Relaxed point defects in Dy6PtCl10 (P-1)

Each is one defect in a periodic cell, named by the atoms that it adds and removes. Nearby atoms may have rearranged, and its site needn't be the most stable one. Unless it was free, the lattice is the bulk crystal's, which may come from another functional.

One Dy vacancy (Cl30Dy17Pt3, charge -3), loosely relaxed in r2SCAN+rVV10:
50
Lattice="-3.6737 4.8108 7.8954 5.924 -3.5308 7.9124 11.3175 8.3192 -0.0258" pbc="T T T"
Pt 11.309 8.309 0.027
Dy 2.046 0.54 1.648
Dy 10.289 7.009 2.16
Cl 4.574 0.982 2.907
Cl 8.879 9.3 2.93
Cl 12.531 7.319 3.605
Cl 5.458 7.365 3.603
Cl 8.779 5.857 4.1
Cl -1.262 3.831 5.018
Cl 5.727 3.807 4.998
Cl 2.233 1.822 5.638
Cl 9.141 1.817 5.632
Dy 4.388 6.089 5.827
Dy 8.336 4.34 6.198
Dy 1.234 4.186 6.321
Cl 10.042 8.587 6.531
Cl 5.808 0.145 6.604
Cl 3.178 8.456 6.578
Dy 11.365 2.603 6.917
Dy 4.411 2.524 7.024
Dy 8.633 10.804 7.022
Cl 6.755 6.548 7.235
Cl -0.181 6.525 7.27
Cl 13.857 6.579 7.348
Pt 3.296 4.791 7.883
Pt 10.255 4.756 7.916
Cl -0.178 3.078 8.534
Cl 6.772 3.084 8.474
Cl 13.785 3.025 8.561
Dy 9.306 7.096 8.634
Dy 2.237 7.096 8.74
Dy 4.818 -1.29 8.838
Cl 10.423 1.105 9.206
Cl 7.656 9.399 9.208
Cl 3.506 1.16 9.278
Dy 5.394 5.379 9.422
Dy 12.345 5.389 9.363
Dy 2.213 3.502 9.922
Dy 9.182 3.518 9.894
Cl 11.518 7.874 9.931
Cl 7.067 -0.529 10.145
Cl 4.385 7.728 10.16
Cl 7.807 5.783 10.721
Cl 4.424 3.847 11.533
Cl 1.13 2.241 12.192
Cl 8.039 2.255 12.196
Cl 9.252 8.246 12.835
Cl 12.41 6.691 13.534
Dy 3.313 2.557 13.822
Dy 11.393 9.085 14.296

One Dy vacancy (Cl30Dy17Pt3, charge -2, atomic moments summing to 0.7 μB), loosely relaxed in r2SCAN+rVV10:
50
Lattice="-3.6737 4.8108 7.8954 5.924 -3.5308 7.9124 11.3175 8.3192 -0.0258" pbc="T T T"
Pt 11.315 8.311 0.033
Dy 2.061 0.524 1.653
Cl 1.151 2.977 2.247
Dy 10.306 7.004 2.157
Cl 4.578 0.973 2.912
Cl 8.888 9.291 2.93
Cl 12.531 7.308 3.607
Cl 5.437 7.402 3.596
Cl 8.785 5.868 4.124
Cl -1.255 3.825 5.015
Cl 5.72 3.801 5.004
Cl 2.217 1.822 5.642
Cl 9.166 1.848 5.6
Dy 4.385 6.092 5.842
Dy 8.307 4.339 6.159
Dy 1.23 4.192 6.312
Cl 5.806 0.138 6.607
Cl 3.164 8.456 6.584
Cl 10.005 8.534 6.552
Dy 11.389 2.589 6.9
Dy 4.387 2.504 7.021
Dy 8.642 10.813 7.011
Cl 6.759 6.539 7.24
Cl -0.171 6.52 7.276
Cl 13.825 6.542 7.383
Pt 3.297 4.787 7.882
Pt 10.252 4.767 7.91
Cl 6.806 3.095 8.445
Cl -0.171 3.066 8.52
Cl 13.768 3.044 8.559
Dy 9.264 7.127 8.666
Dy 4.841 -1.281 8.839
Dy 2.234 7.079 8.756
Cl 10.406 1.136 9.144
Cl 7.649 9.392 9.201
Cl 3.515 1.158 9.283
Dy 5.379 5.377 9.438
Dy 12.363 5.4 9.408
Dy 2.212 3.492 9.923
Dy 9.193 3.537 9.871
Cl 11.491 7.861 9.938
Cl 4.387 7.733 10.157
Cl 7.83 5.783 10.722
Cl 4.422 3.847 11.536
Cl 1.139 2.236 12.195
Cl 8.079 2.247 12.171
Cl 9.212 8.323 12.857
Cl 12.411 6.688 13.523
Dy 3.325 2.554 13.825
Dy 11.426 9.079 14.29

One Pt vacancy (Cl30Dy18Pt2, charge +2, atomic moments summing to 1.4 μB), relaxed in r2SCAN+rVV10:
50
Lattice="-3.6737 4.8108 7.8954 5.924 -3.5308 7.9124 11.3175 8.3192 -0.0258" pbc="T T T"
Dy 1.987 0.569 1.483
Dy 10.3 7.113 1.919
Cl 4.403 0.894 2.844
Cl 5.439 7.351 3.589
Cl 12.419 7.44 3.562
Cl 9.202 5.867 4.195
Cl 5.712 3.858 4.978
Cl -1.331 3.787 5.077
Cl 9.154 1.857 5.622
Cl 6.594 10.204 5.639
Cl 2.17 1.808 5.673
Dy 11.39 6.176 5.846
Dy 4.387 6.12 5.905
Dy 8.221 4.257 6.217
Dy 1.21 4.191 6.27
Cl 5.781 0.098 6.519
Cl 3.163 8.449 6.649
Cl 10.039 8.525 6.572
Dy 11.372 2.531 6.925
Dy 4.37 2.508 6.984
Dy 8.67 10.899 7.107
Cl -0.252 6.508 7.26
Cl 6.778 6.523 7.32
Cl 13.833 6.518 7.256
Pt 3.27 4.779 7.924
Pt 10.302 4.822 7.857
Cl -0.263 3.079 8.52
Cl 6.787 3.075 8.454
Cl 13.819 3.09 8.514
Dy 4.897 -1.298 8.672
Dy 9.195 7.091 8.792
Dy 2.192 7.07 8.852
Cl 10.404 1.15 9.129
Cl 3.527 1.075 9.205
Cl 7.787 9.501 9.259
Dy 12.362 5.406 9.509
Dy 5.353 5.342 9.563
Dy 2.176 3.423 9.931
Dy 9.177 3.478 9.871
Cl 6.977 -0.606 10.134
Cl 11.395 7.788 10.104
Cl 4.412 7.741 10.152
Cl 14.901 5.811 10.701
Cl 7.859 5.741 10.802
Cl 4.365 3.732 11.581
Cl 1.148 2.159 12.215
Cl 8.126 2.246 12.187
Cl 9.163 8.705 12.932
Dy 3.268 2.484 13.858
Dy 11.58 9.025 14.29

One Pt vacancy (Cl30Dy18Pt2, charge +4), loosely relaxed in r2SCAN+rVV10:
50
Lattice="-3.6737 4.8108 7.8954 5.924 -3.5308 7.9124 11.3175 8.3192 -0.0258" pbc="T T T"
Dy 2.226 0.723 1.833
Dy 10.032 6.963 2.032
Cl 4.676 0.845 2.938
Cl 5.431 7.39 3.58
Cl 12.229 7.503 3.556
Cl 9.13 5.846 4.291
Cl 5.711 3.862 4.949
Cl -1.396 3.799 5.16
Cl 2.246 1.891 5.452
Cl 9.082 1.866 5.612
Cl 6.691 10.203 5.742
Dy 4.408 6.132 5.895
Dy 11.297 6.288 5.931
Dy 1.225 4.203 6.294
Dy 8.134 4.246 6.302
Cl 5.825 -0.011 6.468
Cl 3.219 8.496 6.633
Cl 9.969 8.679 6.704
Dy 4.412 2.456 6.918
Dy 11.257 2.484 6.939
Cl 13.881 6.401 7.133
Cl 6.778 6.583 7.314
Dy 8.627 11.138 7.293
Cl -0.169 6.53 7.363
Pt 3.313 4.745 7.891
Pt 10.254 4.854 7.884
Cl 13.736 3.068 8.413
Dy 4.939 -1.539 8.482
Cl 6.789 3.017 8.464
Cl -0.314 3.198 8.645
Dy 2.312 7.115 8.839
Dy 9.156 7.142 8.858
Cl 3.6 0.92 9.074
Cl 10.348 1.102 9.144
Cl 7.743 9.61 9.309
Dy 5.432 5.352 9.475
Dy 12.34 5.395 9.482
Dy 2.271 3.311 9.844
Dy 9.16 3.466 9.881
Cl 6.874 -0.607 10.035
Cl 4.488 7.735 10.164
Cl 11.321 7.707 10.325
Cl 14.962 5.8 10.615
Cl 7.856 5.735 10.827
Cl 4.438 3.753 11.486
Cl 1.339 2.095 12.219
Cl 8.137 2.207 12.195
Cl 8.894 8.753 12.841
Dy 3.535 2.635 13.744
Dy 11.346 8.877 13.945

One Pt vacancy (Cl30Dy18Pt2, charge -2, atomic moments summing to 3 μB), loosely relaxed in r2SCAN+rVV10:
50
Lattice="-3.6737 4.8108 7.8954 5.924 -3.5308 7.9124 11.3175 8.3192 -0.0258" pbc="T T T"
Dy 2.011 0.501 1.357
Dy 10.327 7.139 1.862
Cl 1.146 2.906 2.167
Cl 4.425 0.888 2.891
Cl 12.508 7.381 3.523
Cl 5.438 7.407 3.634
Cl 9.215 5.761 4.175
Cl 5.723 3.808 5.032
Cl 9.28 1.879 5.601
Cl 2.139 1.781 5.689
Dy 11.386 6.197 5.806
Dy 4.322 6.059 5.897
Dy 8.271 4.251 6.259
Dy 1.114 4.157 6.36
Cl 10.044 8.551 6.514
Cl 5.87 0.137 6.591
Cl 3.134 8.451 6.595
Dy 4.322 2.459 7.047
Dy 11.469 2.612 6.998
Dy 8.625 11.066 7.115
Cl -0.178 6.597 7.207
Cl 6.745 6.508 7.27
Cl 13.798 6.579 7.271
Pt 3.236 4.743 7.923
Pt 10.308 4.867 7.863
Cl 6.796 3.08 8.49
Cl -0.218 2.955 8.558
Cl 13.76 3.079 8.595
Dy 4.941 -1.42 8.684
Dy 9.201 7.16 8.71
Dy 2.105 7.008 8.793
Cl 10.441 1.167 9.19
Cl 7.749 9.481 9.239
Cl 3.531 1.051 9.255
Dy 5.295 5.337 9.522
Dy 12.383 5.446 9.462
Dy 9.208 3.535 9.881
Dy 2.156 3.411 9.982
Cl 11.376 7.828 10.075
Cl 4.301 7.717 10.176
Cl 7.838 5.799 10.746
Cl 14.859 5.772 10.755
Cl 4.357 3.804 11.589
Cl 1.139 2.126 12.23
Cl 8.095 2.175 12.153
Cl 4.612 0.273 12.859
Cl 9.13 8.728 12.903
Cl 12.487 6.737 13.486
Dy 3.28 2.433 13.936
Dy 11.608 9.063 14.413

One Pt vacancy (Cl30Dy18Pt2, charge -4, atomic moments summing to 3.1 μB), relaxed in r2SCAN+rVV10:
50
Lattice="-3.6737 4.8108 7.8954 5.924 -3.5308 7.9124 11.3175 8.3192 -0.0258" pbc="T T T"
Cl 7.836 6.308 0.659
Dy 2.122 0.451 1.279
Dy 10.311 7.194 1.79
Cl 1.163 2.837 2.156
Cl 8.983 9.293 3.046
Cl 4.396 0.947 3.05
Cl 12.455 7.413 3.522
Cl 5.547 7.371 3.648
Cl 9.236 5.739 4.177
Cl 5.704 3.748 5.072
Cl 9.252 1.931 5.589
Cl 1.829 1.92 5.681
Dy 4.244 6.005 5.849
Dy 11.445 6.161 5.779
Dy 8.276 4.303 6.34
Cl 10.041 8.496 6.498
Cl 5.815 0.155 6.619
Dy 0.748 4.309 6.632
Cl 3.1 8.418 6.564
Dy 4.065 2.396 6.933
Dy 11.451 2.57 6.991
Cl 13.8 6.803 7.06
Dy 8.72 11.076 7.069
Cl 6.725 6.478 7.243
Pt 3.205 4.725 7.9
Pt 10.399 4.865 7.858
Cl 6.869 3.138 8.546
Dy 4.914 -1.493 8.703
Cl -0.286 2.671 8.758
Dy 2.015 6.949 8.787
Dy 9.468 7.187 8.808
Cl 7.764 9.437 9.145
Cl 10.475 1.184 9.236
Cl 3.509 1.079 9.251
Dy 12.753 5.324 9.261
Dy 5.271 5.312 9.45
Dy 9.322 3.594 9.925
Dy 2.076 3.466 9.965
Cl 11.682 7.68 10.119
Cl 4.259 7.681 10.157
Cl 7.901 5.87 10.711
Cl 4.311 3.867 11.59
Cl 8.056 2.242 12.093
Cl 1.133 2.173 12.245
Cl 4.594 0.302 12.725
Cl 9.199 8.665 12.887
Cl 12.469 6.752 13.595
Dy 3.301 2.427 13.955
Dy 11.582 9.139 14.482
Cl 5.684 3.401 15.019

One Pt vacancy (Cl30Dy18Pt2, charge +1, atomic moments summing to 0.8 μB), loosely relaxed in r2SCAN+rVV10:
50
Lattice="-3.6737 4.8108 7.8954 5.924 -3.5308 7.9124 11.3175 8.3192 -0.0258" pbc="T T T"
Dy 1.995 0.563 1.446
Dy 10.295 7.07 1.965
Cl 1.1 2.928 2.233
Cl 4.417 0.861 2.839
Cl 5.447 7.401 3.622
Cl 12.425 7.436 3.579
Cl 9.184 5.865 4.201
Cl -1.317 3.776 5.048
Cl 5.738 3.845 4.989
Cl 2.208 1.791 5.635
Cl 9.186 1.879 5.615
Cl 6.579 10.195 5.616
Dy 4.373 6.101 5.894
Dy 11.353 6.233 5.883
Dy 1.222 4.158 6.293
Dy 8.226 4.27 6.276
Cl 5.832 0.077 6.519
Cl 3.156 8.468 6.622
Cl 9.999 8.584 6.597
Dy 4.384 2.48 6.987
Dy 11.354 2.558 6.974
Dy 8.615 11.019 7.13
Cl -0.176 6.516 7.243
Cl 13.877 6.493 7.25
Cl 6.761 6.535 7.309
Pt 3.279 4.749 7.906
Pt 10.289 4.855 7.884
Cl -0.267 3.055 8.521
Cl 6.801 3.059 8.474
Cl 13.795 3.127 8.513
Dy 4.97 -1.319 8.675
Dy 2.194 7.039 8.821
Dy 9.18 7.124 8.789
Cl 3.551 1.046 9.194
Cl 10.416 1.141 9.173
Cl 7.704 9.512 9.225
Dy 5.342 5.33 9.518
Dy 12.333 5.43 9.496
Dy 2.198 3.397 9.918
Dy 9.184 3.496 9.894
Cl 4.374 7.719 10.172
Cl 11.358 7.803 10.158
Cl 14.901 5.777 10.659
Cl 7.833 5.767 10.794
Cl 4.377 3.728 11.581
Cl 1.163 2.172 12.229
Cl 8.117 2.193 12.165
Cl 9.094 8.747 12.907
Dy 3.328 2.472 13.871
Dy 11.516 8.97 14.2

One Pt vacancy (Cl30Dy18Pt2, charge -1, atomic moments summing to 3.8 μB), relaxed in r2SCAN+rVV10:
50
Lattice="-3.6737 4.8108 7.8954 5.924 -3.5308 7.9124 11.3175 8.3192 -0.0258" pbc="T T T"
Dy 1.971 0.518 1.395
Dy 10.323 7.136 1.872
Cl 1.104 2.878 2.238
Cl 8.961 9.307 2.843
Cl 4.427 0.861 2.861
Cl 12.466 7.42 3.537
Cl 5.457 7.408 3.634
Cl 9.221 5.798 4.177
Cl 5.734 3.816 5.03
Cl 9.275 1.891 5.592
Cl 2.191 1.76 5.675
Dy 11.381 6.203 5.824
Dy 4.347 6.074 5.897
Dy 1.203 4.145 6.305
Dy 8.27 4.261 6.255
Cl 10.028 8.566 6.535
Cl 5.869 0.128 6.577
Cl 3.12 8.443 6.59
Dy 4.36 2.466 7.045
Dy 11.451 2.598 6.99
Dy 8.615 11.013 7.106
Cl -0.226 6.506 7.212
Cl 6.757 6.511 7.292
Cl 13.811 6.577 7.267
Pt 3.259 4.741 7.91
Pt 10.312 4.859 7.865
Cl -0.245 3.021 8.51
Cl 6.809 3.089 8.49
Cl 13.793 3.089 8.562
Dy 4.949 -1.415 8.673
Dy 9.21 7.132 8.738
Dy 2.116 7.001 8.781
Cl 3.538 1.032 9.246
Cl 10.44 1.151 9.175
Cl 7.703 9.472 9.206
Dy 5.295 5.342 9.526
Dy 12.368 5.449 9.471
Dy 9.225 3.523 9.878
Dy 2.186 3.399 9.95
Cl 11.382 7.834 10.104
Cl 4.293 7.718 10.172
Cl 7.835 5.779 10.75
Cl 4.343 3.804 11.603
Cl 8.119 2.178 12.139
Cl 1.099 2.183 12.239
Cl 4.606 0.29 12.937
Cl 9.139 8.742 12.913
Cl 12.458 6.718 13.543
Dy 3.242 2.462 13.905
Dy 11.596 9.081 14.381

One Pt vacancy (Cl30Dy18Pt2, charge -3, atomic moments summing to 3.8 μB), loosely relaxed in r2SCAN+rVV10:
50
Lattice="-3.6737 4.8108 7.8954 5.924 -3.5308 7.9124 11.3175 8.3192 -0.0258" pbc="T T T"
Dy 2.131 0.447 1.272
Dy 10.454 7.186 1.824
Cl 1.291 2.912 2.111
Cl 8.968 9.282 2.846
Cl 4.413 0.894 3.032
Cl 12.562 7.349 3.556
Cl 9.289 5.742 4.149
Cl 5.676 3.8 5.03
Cl 9.281 1.88 5.607
Cl 1.887 1.872 5.714
Dy 11.436 6.164 5.809
Dy 4.2 6.018 5.862
Dy 8.259 4.251 6.252
Cl 10.047 8.498 6.467
Cl 5.845 0.138 6.583
Dy 0.792 4.275 6.588
Cl 3.177 8.461 6.658
Dy 4.127 2.429 6.95
Dy 11.438 2.568 7.037
Dy 8.781 11.083 7.063
Cl 6.725 6.493 7.218
Cl 13.831 6.593 7.289
Pt 10.313 4.849 7.85
Pt 3.188 4.735 7.918
Cl 6.785 3.098 8.462
Cl 13.805 3.072 8.59
Dy 5.066 -1.454 8.704
Cl -0.237 2.707 8.735
Dy 9.207 7.143 8.682
Dy 2.024 6.965 8.824
Cl 3.539 1.049 9.23
Cl 7.772 9.474 9.158
Cl 10.507 1.211 9.288
Dy 12.399 5.422 9.449
Dy 5.265 5.312 9.458
Dy 9.166 3.553 9.88
Dy 2.111 3.427 9.973
Cl 11.354 7.763 10.118
Cl 4.273 7.681 10.186
Cl 7.813 5.844 10.719
Cl 4.347 3.834 11.576
Cl 11.312 3.93 11.563
Cl 8.001 2.26 12.134
Cl 1.202 2.094 12.22
Cl 4.628 0.266 12.699
Cl 9.218 8.676 12.991
Cl 12.573 6.767 13.484
Dy 3.365 2.407 13.941
Dy 11.708 9.107 14.441
Cl 5.726 3.371 15.054

One Pt vacancy (Cl30Dy18Pt2, charge -5, atomic moments summing to 2.4 μB), relaxed in r2SCAN+rVV10:
50
Lattice="-3.6737 4.8108 7.8954 5.924 -3.5308 7.9124 11.3175 8.3192 -0.0258" pbc="T T T"
Cl 7.913 6.214 0.765
Dy 2.098 0.447 1.276
Dy 10.324 7.183 1.808
Cl 1.169 2.843 2.17
Cl 4.378 0.935 3.05
Cl 9.013 9.29 3.054
Cl 12.476 7.409 3.529
Cl 5.532 7.341 3.7
Cl 9.287 5.728 4.183
Cl 5.674 3.718 5.094
Cl 9.338 1.957 5.595
Cl 1.768 1.915 5.67
Dy 4.216 5.991 5.848
Dy 11.518 6.145 5.81
Dy 8.312 4.3 6.34
Cl 10.021 8.507 6.495
Cl 5.832 0.177 6.643
Dy 0.7 4.295 6.644
Cl 3.072 8.41 6.557
Dy 4.005 2.372 6.921
Dy 11.586 2.656 7.002
Cl 13.886 6.925 7.021
Dy 8.651 11.086 7.067
Cl 6.677 6.453 7.221
Pt 3.174 4.705 7.899
Pt 10.394 4.894 7.876
Cl 6.891 3.145 8.557
Dy 4.915 -1.488 8.711
Cl -0.319 2.673 8.756
Dy 1.982 6.942 8.774
Dy 9.561 7.227 8.856
Dy 12.867 5.302 9.135
Cl 7.734 9.422 9.134
Cl 10.497 1.188 9.218
Cl 3.545 1.092 9.282
Dy 5.255 5.298 9.438
Dy 9.353 3.608 9.929
Dy 2.049 3.454 9.967
Cl 11.798 7.683 10.108
Cl 4.23 7.641 10.18
Cl 7.894 5.88 10.682
Cl 4.28 3.869 11.594
Cl 8.04 2.257 12.075
Cl 1.091 2.191 12.247
Cl 4.555 0.308 12.724
Cl 9.19 8.666 12.727
Cl 12.397 6.755 13.607
Dy 3.243 2.415 13.969
Dy 11.469 9.152 14.5
Cl 5.654 3.384 15.012

One Cl vacancy (Cl29Dy18Pt3, charge +1), loosely relaxed in r2SCAN+rVV10:
50
Lattice="-3.6737 4.8108 7.8954 5.924 -3.5308 7.9124 11.3175 8.3192 -0.0258" pbc="T T T"
Pt 0.028 0.011 0.018
Dy 2.145 0.427 1.571
Dy 10.204 7.004 2.03
Cl 4.547 0.942 2.913
Cl 5.478 7.335 3.602
Cl 12.448 7.315 3.606
Cl 9.097 5.818 4.28
Cl 5.725 3.846 4.969
Cl 2.196 1.893 5.504
Cl 9.126 1.814 5.649
Dy 4.387 6.124 5.868
Dy 11.326 6.099 5.866
Dy 1.241 4.237 6.324
Dy 8.182 4.211 6.317
Cl 5.805 0.166 6.626
Cl 3.168 8.49 6.58
Cl 10.146 8.495 6.587
Dy 4.345 2.547 6.964
Dy 11.31 2.507 6.981
Dy 8.716 10.839 6.976
Cl -0.166 6.531 7.312
Cl 6.795 6.546 7.267
Cl 13.746 6.534 7.258
Pt 3.303 4.822 7.9
Pt 10.257 4.798 7.893
Cl -0.179 3.015 8.513
Cl 6.767 3.047 8.511
Cl 13.76 3.066 8.502
Dy 4.733 -1.284 8.708
Dy 2.268 7.113 8.818
Dy 9.205 7.086 8.805
Cl 3.463 1.12 9.2
Cl 10.339 1.094 9.188
Cl 7.731 9.462 9.169
Dy 5.392 5.389 9.467
Dy 12.316 5.374 9.482
Dy 2.244 3.489 9.917
Dy 9.174 3.492 9.919
Cl 11.394 7.78 10.141
Cl 4.447 7.778 10.16
Cl 7.84 5.765 10.814
Cl 14.8 5.779 10.778
Cl 4.476 3.798 11.508
Cl 8.091 2.184 12.14
Cl 1.181 2.252 12.201
Cl 4.68 0.33 12.9
Cl 9.05 8.658 12.892
Cl 12.469 6.661 13.527
Dy 3.395 2.65 13.798
Dy 11.506 9.031 14.198

One Cl vacancy (Cl29Dy18Pt3, charge -3, atomic moments summing to 1.3 μB), loosely relaxed in r2SCAN+rVV10:
50
Lattice="-3.6737 4.8108 7.8954 5.924 -3.5308 7.9124 11.3175 8.3192 -0.0258" pbc="T T T"
Dy 2.084 0.604 1.565
Dy 10.201 7.03 2.024
Cl 4.576 0.955 2.882
Cl 12.435 7.415 3.63
Cl 9.069 5.837 4.232
Cl 5.714 3.852 4.74
Cl -1.212 3.78 5.029
Cl 2.371 1.851 5.633
Cl 8.913 1.89 5.578
Cl 6.583 10.175 5.623
Dy 11.239 6.049 5.839
Dy 4.468 6.078 5.873
Dy 1.342 4.171 6.334
Cl 5.704 0.09 6.493
Dy 7.855 4.253 6.568
Cl 3.195 8.514 6.607
Cl 10.187 8.488 6.625
Dy 11.091 2.437 6.893
Dy 8.739 10.832 7.046
Dy 4.673 2.66 7.103
Cl 6.814 6.907 7.102
Cl -0.15 6.505 7.27
Cl 13.724 6.482 7.251
Pt 10.227 4.741 7.856
Pt 3.322 4.833 7.927
Pt 7.648 13.121 7.879
Cl 13.736 3.056 8.514
Cl -0.155 3.082 8.559
Dy 4.838 -1.242 8.742
Dy 9.066 6.966 8.775
Dy 2.442 7.136 8.879
Cl 3.429 1.106 9.19
Cl 10.352 1.067 9.168
Dy 5.678 5.234 9.251
Cl 7.901 9.508 9.318
Dy 12.229 5.293 9.462
Dy 8.848 3.469 9.773
Dy 2.338 3.522 9.95
Cl 4.669 7.773 10.068
Cl 7 -0.567 10.158
Cl 11.296 7.687 10.168
Cl 14.781 5.81 10.748
Cl 7.841 5.838 11.007
Cl 11.266 3.85 11.506
Cl 4.485 3.829 11.574
Cl 1.152 2.177 12.162
Cl 8.095 2.237 12.204
Cl 9.007 8.621 12.911
Dy 3.381 2.558 13.784
Dy 11.495 9 14.226

One Cl vacancy (Cl29Dy18Pt3, charge -2, atomic moments summing to 0.6 μB), loosely relaxed in r2SCAN+rVV10:
50
Lattice="-3.6737 4.8108 7.8954 5.924 -3.5308 7.9124 11.3175 8.3192 -0.0258" pbc="T T T"
Dy 2.079 0.58 1.59
Dy 10.194 7.014 2.009
Cl 4.589 0.959 2.884
Cl 12.431 7.367 3.622
Cl 9.074 5.812 4.233
Cl 5.693 3.906 4.827
Cl -1.193 3.786 5.036
Cl 8.978 1.892 5.545
Cl 2.367 1.87 5.601
Cl 6.56 10.167 5.614
Dy 4.406 6.141 5.838
Dy 11.24 6.054 5.85
Dy 1.33 4.18 6.356
Cl 5.736 0.074 6.51
Dy 7.918 4.224 6.548
Cl 3.197 8.519 6.598
Cl 10.159 8.484 6.611
Dy 11.133 2.454 6.921
Dy 8.717 10.828 7.021
Dy 4.62 2.583 7.079
Cl 6.755 6.811 7.121
Cl -0.142 6.501 7.29
Cl 13.73 6.499 7.252
Pt 10.219 4.749 7.868
Pt -3.661 4.803 7.902
Pt 3.385 4.814 7.907
Cl 13.718 3.058 8.505
Cl -0.15 3.073 8.55
Dy 4.837 -1.259 8.762
Dy 9.079 6.979 8.783
Dy 2.398 7.113 8.846
Cl 3.491 1.132 9.212
Cl 10.389 1.078 9.186
Cl 7.852 9.478 9.262
Dy 5.615 5.303 9.392
Dy 12.237 5.319 9.461
Dy 8.858 3.488 9.784
Dy 2.32 3.528 9.941
Cl 4.628 7.82 10.023
Cl 7.013 -0.571 10.148
Cl 11.3 7.717 10.15
Cl 14.778 5.789 10.758
Cl 7.869 5.856 11.021
Cl 4.524 3.78 11.53
Cl 11.263 3.861 11.492
Cl 1.169 2.19 12.161
Cl 8.065 2.244 12.208
Cl 9.012 8.636 12.915
Dy 3.388 2.553 13.785
Dy 11.495 9.005 14.223

One Cl vacancy (Cl29Dy18Pt3, charge -4, atomic moments summing to 0.6 μB), loosely relaxed in r2SCAN+rVV10:
50
Lattice="-3.6737 4.8108 7.8954 5.924 -3.5308 7.9124 11.3175 8.3192 -0.0258" pbc="T T T"
Pt 11.321 8.315 -0.012
Dy 2.099 0.612 1.549
Dy 10.212 7.036 2.031
Cl 4.555 0.964 2.898
Cl 5.374 7.372 3.612
Cl 12.454 7.432 3.63
Cl 9.079 5.859 4.23
Cl 5.734 3.808 4.689
Cl -1.238 3.77 5.016
Cl 2.332 1.84 5.648
Cl 8.853 1.883 5.595
Cl 6.592 10.174 5.621
Dy 11.249 6.039 5.831
Dy 4.521 6.026 5.898
Dy 1.336 4.181 6.312
Cl 5.687 0.097 6.492
Dy 7.813 4.283 6.593
Cl 3.205 8.525 6.623
Cl 10.202 8.487 6.621
Dy 11.056 2.422 6.852
Dy 4.67 2.707 7.094
Cl 6.841 6.936 7.096
Dy 8.748 10.828 7.062
Cl -0.177 6.515 7.243
Cl 13.731 6.49 7.249
Pt 10.269 4.733 7.844
Pt 3.258 4.845 7.951
Cl 13.755 3.048 8.542
Cl -0.168 3.076 8.567
Dy 4.823 -1.235 8.735
Dy 9.041 6.938 8.771
Dy 2.473 7.16 8.908
Cl 10.329 1.057 9.143
Cl 3.42 1.106 9.212
Dy 5.729 5.22 9.151
Cl 7.926 9.516 9.348
Dy 12.232 5.295 9.475
Dy 8.876 3.491 9.78
Dy 2.328 3.531 9.971
Cl 4.721 7.778 10.045
Cl 6.991 -0.571 10.156
Cl 11.302 7.69 10.161
Cl 14.798 5.817 10.767
Cl 7.815 5.826 11.026
Cl 4.479 3.806 11.584
Cl 1.104 2.175 12.18
Cl 8.114 2.227 12.192
Cl 9.023 8.611 12.894
Dy 3.363 2.553 13.768
Dy 11.484 8.985 14.251

One interstitial Dy atom (Cl30Dy19Pt3, charge +3), loosely relaxed in r2SCAN+rVV10:
52
Lattice="-3.6737 4.8108 7.8954 5.924 -3.5308 7.9124 11.3175 8.3192 -0.0258" pbc="T T T"
Dy 2.099 0.63 1.609
Dy 10.241 6.955 2.007
Cl 4.515 1.042 2.927
Cl 5.47 7.305 3.584
Cl 12.435 7.377 3.584
Cl 9.138 5.819 4.267
Cl 5.716 3.884 4.972
Cl 9.111 1.815 5.602
Cl 2.186 1.808 5.738
Dy 11.384 6.111 5.846
Dy 4.389 6.149 5.874
Dy 1.242 4.211 6.315
Dy 8.186 4.201 6.258
Cl 5.678 0.13 6.479
Cl 3.225 8.511 6.615
Cl 10.113 8.45 6.571
Dy 11.289 2.478 6.937
Dy 4.406 2.581 6.959
Dy 8.774 10.813 7.125
Cl -0.158 6.522 7.282
Cl 6.799 6.545 7.282
Cl 13.766 6.535 7.301
Pt -3.669 4.808 7.898
Pt 3.297 4.819 7.915
Pt 10.271 4.767 7.872
Cl 13.759 2.976 8.531
Cl -0.189 3.082 8.547
Cl 6.752 3.056 8.49
Dy 4.898 -1.194 8.715
Dy 9.13 7.005 8.733
Dy 2.276 7.133 8.824
Cl 10.344 1.092 9.15
Cl 7.842 9.441 9.266
Cl 3.414 1.124 9.369
Dy 12.363 5.234 9.438
Dy 5.385 5.412 9.525
Dy 9.149 3.424 9.91
Dy 2.182 3.618 9.982
Cl 11.465 7.79 10.044
Cl 6.989 -0.559 10.191
Cl 4.455 7.802 10.16
Cl 7.868 5.725 10.797
Cl 14.841 5.861 10.822
Cl 4.438 3.79 11.529
Dy 13.629 8.208 11.513
Cl 1.016 2.231 12.15
Cl 8.079 2.286 12.225
Cl 4.689 0.277 12.841
Cl 9.048 8.624 12.862
Cl 12.519 6.634 13.391
Dy 3.398 2.65 13.828
Dy 11.411 9.023 14.307
